Relaxed point defects in Mo6CuZn3N2 (R32)

Each is one defect in a periodic cell, named by the atoms that it adds and removes. Nearby atoms may have rearranged, and its site needn't be the most stable one. Unless it was free, the lattice is the bulk crystal's, which may come from another functional.

One N vacancy (Cu4Mo24N7Zn12), relaxed in r2SCAN:
47
Lattice="4.7776 -2.7583 7.7746 -4.7776 -2.7583 7.7746 0 -5.5167 -7.7746" pbc="T T T"
Cu 0 -5.517 -4.206
Mo 0.782 -6.898 -1.959
Mo -1.587 -5.503 -1.959
Mo 0.806 -4.149 -1.959
N 2.416 -5.549 -1.925
N -1.18 -3.409 -1.925
Mo -3.275 -7.821 -1.234
Mo 3.633 -7.201 -1.234
Mo -0.358 -1.528 -1.234
Mo 2.782 -4.819 0
Mo -1.995 -3.456 0
Cu 0 -5.517 0.314
Zn 1.703 -7.271 0.754
Zn -2.371 -6.114 0.754
Zn 0.668 -3.165 0.754
N 3.598 -4.866 1.925
N -2.362 -2.726 1.925
Mo -0.387 -7.131 2.576
Mo 1.592 -5.045 2.576
Mo -1.204 -4.374 2.576
Zn 2.417 -7.678 3.127
Zn -3.081 -6.529 3.127
Zn 0.664 -2.342 3.127
Mo -2.007 -8.993 3.887
N 0 -5.517 3.887
Mo 4.014 -5.517 3.887
Mo -2.007 -2.041 3.887
Zn 0.664 -8.691 4.648
Zn -3.081 -4.504 4.648
Zn 2.417 -3.355 4.648
Mo -1.204 -6.659 5.199
Mo 1.592 -5.988 5.199
Mo -0.387 -3.902 5.199
N -1.236 -2.076 5.85
Zn 0.668 -7.868 7.021
Zn -2.371 -4.919 7.021
Zn 1.703 -3.762 7.021
Cu 0 -5.517 7.461
Mo -0.787 -2.758 7.775
Mo -0.358 -9.505 9.009
Mo 3.633 -3.832 9.009
Mo -3.275 -3.212 9.009
Mo 0.806 -6.885 9.733
Mo -1.587 -5.53 9.733
Mo 0.782 -4.135 9.733
N -1.236 -3.441 9.699
Cu 0 -5.517 11.981
